Relaxed structures from a DFT study of the aqueous equilibrium [Ge(HO2)(OH)4]⁻ + H2O2 ⇌ [Ge(HO2)2(OH)3]⁻ + H2O; ligand, in any protonation state: peroxide

They can include metastable forms and fragments. Learned potentials proposed many of the starting structures.

A dissolved species (1 Ge, 5 H and 7 O atoms, charge -1, singlet), relaxed in B3LYP-D4 in a continuum of water:
13
pbc="F F F"
Ge 0.285 -0.245 -0.238
O -0.857 -1.375 -1.286
O -2.23 -0.916 -1.199
O 1.664 0.735 0.686
O 1.103 1.529 1.764
O 1.624 -1.155 -1.059
O -0.385 1.301 -0.912
O -0.508 -0.82 1.29
H -2.546 -1.314 -0.368
H 0.803 2.337 1.309
H -0.203 -0.265 2.028
H 2.483 -0.929 -0.667
H -1.233 1.117 -1.347

A dissolved species (1 Ge, 5 H and 7 O atoms, charge -1, singlet), relaxed in B3LYP-D4 in a continuum of water:
13
pbc="F F F"
Ge 0.32 -0.277 -0.09
O -0.784 -1.422 -1.152
O -2.182 -1.098 -0.916
O 1.645 0.823 0.774
O 1.021 1.775 1.679
O 1.683 -1.042 -1.012
O -0.536 1.249 -0.587
O -0.286 -1.034 1.442
H -2.507 -0.952 -1.822
H 0.394 2.241 1.092
H 0.125 -0.603 2.209
H 2.539 -0.694 -0.717
H -1.431 1.036 -0.9

A dissolved species (1 Ge, 5 H and 7 O atoms, charge -1, singlet), relaxed in B3LYP-D4 in a continuum of water:
13
pbc="F F F"
Ge 0.269 -0.345 0.106
O 0.773 2.106 -1.092
O 1.499 1.04 -0.419
O -2.182 -1.625 0.526
O -0.773 -1.766 0.858
O -0.947 0.825 0.788
O -0.059 -0.904 -1.587
O 1.694 -1.014 1.005
H 1.03 2.885 -0.569
H -2.362 -0.697 0.781
H -0.833 1.692 0.365
H 0.432 -0.36 -2.222
H 1.459 -1.838 1.459

A dissolved species (1 Ge, 5 H and 7 O atoms, charge -1, singlet), relaxed in B3LYP-D4 in a continuum of water:
13
pbc="F F F"
Ge 0.185 -0.442 0.166
O 0.751 2.018 -1.042
O 1.433 0.951 -0.325
O -2.258 -1.732 0.438
O -0.881 -1.851 0.887
O -1.082 0.736 0.734
O -0.022 -1.046 -1.531
O 1.507 -1.136 1.194
H 0.978 2.798 -0.505
H -2.474 -0.807 0.671
H -0.937 1.596 0.307
H 0.496 -0.5 -2.143
H 2.305 -0.585 1.149

A dissolved species (1 Ge, 3 H and 6 O atoms, charge -1, singlet), relaxed in B3LYP-D4 in a continuum of water:
10
pbc="F F F"
Ge 0.384 0.431 -0.245
O -1.338 -0.088 0.284
O -1.684 -1.34 -0.362
O 0.196 0.439 -2.062
O 1.58 0.998 -1.591
O 0.371 1.95 0.71
O 1.375 -0.907 0.42
H -1.478 -1.997 0.328
H -0.285 1.916 1.426
H 0.879 -1.402 1.093

A dissolved species (1 Ge, 3 H and 6 O atoms, charge -1, singlet), relaxed in B3LYP-D4 in a continuum of water:
10
pbc="F F F"
Ge 0.467 0.254 -0.431
O -1.051 -0.748 -0.795
O -1.979 -0.701 0.319
O 1.159 -0.105 -2.151
O 1.255 1.374 -1.645
O -0.229 1.485 0.704
O 1.628 -0.683 0.563
H -1.784 -1.532 0.79
H -1.007 1.105 1.146
H 1.542 -0.447 1.501

A dissolved species (1 Ge, 3 H and 6 O atoms, charge -1, singlet), relaxed in B3LYP-D4 in a continuum of water:
10
pbc="F F F"
Ge 0.326 0.393 -0.235
O -1.441 -0.035 0.11
O -1.855 -1.193 -0.653
O 0.353 0.05 -2.085
O 1.015 1.388 -1.611
O 0.377 1.683 1.04
O 1.407 -0.929 0.316
H -1.758 -1.914 -0.005
H -0.042 1.392 1.865
H 1.618 -0.836 1.259

A dissolved species (1 Ge, 7 H and 8 O atoms, charge -1, singlet), relaxed in B3LYP-D4 in a continuum of water:
16
pbc="F F F"
Ge -0.219 0.283 -0.079
O -0.434 1.982 -0.894
O -0.382 3.082 0.064
O 1.92 -1.127 -1.265
O 1.648 0.093 -0.519
O -1.926 -0.01 0.547
O 0.323 1.034 1.552
O -0.586 -0.537 -1.709
O 0.223 -1.771 0.812
H -0.025 2.624 0.869
H 1.106 -1.191 -1.822
H -1.967 0.195 1.493
H 1.28 0.93 1.662
H -1.385 -1.083 -1.655
H 0.943 -2.117 0.249
H -0.518 -2.388 0.696

A dissolved species with 12 outer waters (1 Ge, 29 H and 19 O atoms, charge -1, singlet), relaxed in B3LYP-D4 in a continuum of water:
49
pbc="F F F"
Ge -0.991 0.507 -0.34
O -1.997 -0.933 -1.141
O -3.243 -1.2 -0.453
O 0.252 1.859 0.26
O -0.176 2.561 1.452
O 0.2 0.093 -1.636
O -2.249 1.772 -0.653
O -1.082 -0.328 1.259
H -3.874 -0.609 -0.927
H -0.696 3.319 1.076
H -0.466 0.024 1.942
H 1.013 0.653 -1.708
H -3.039 1.452 -1.141
O -1.746 4.299 0.074
H -2.069 3.429 -0.278
H -2.485 4.66 0.587
O 1.346 -2.307 -1.857
H 0.826 -1.458 -1.789
H 0.795 -2.916 -2.371
O 0.759 0.608 5.984
H 0.764 0.604 4.997
H 1.502 1.178 6.23
O 2.907 1.502 0.658
H 1.93 1.637 0.575
H 2.982 0.643 1.128
O -4.426 0.708 -2.058
H -5.311 1.023 -2.293
H -4.021 0.331 -2.874
O 2.653 1.261 -2.073
H 2.922 1.321 -1.126
H 3.067 0.433 -2.406
O -0.985 -2.994 1.592
H -1.549 -3.423 0.931
H -1.097 -2.02 1.431
O 0.7 0.526 3.223
H 1.494 0.062 2.862
H 0.694 1.414 2.821
O 2.766 -0.89 2.096
H 3.48 -1.23 2.655
H 2.382 -1.681 1.622
O 1.672 -2.987 0.813
H 1.594 -2.783 -0.148
H 0.735 -3.062 1.116
O -2.696 -0.583 -3.734
H -2.981 -1.435 -4.097
H -2.356 -0.789 -2.824
O 3.635 -1.225 -2.932
H 3.634 -1.313 -3.897
H 2.83 -1.711 -2.629
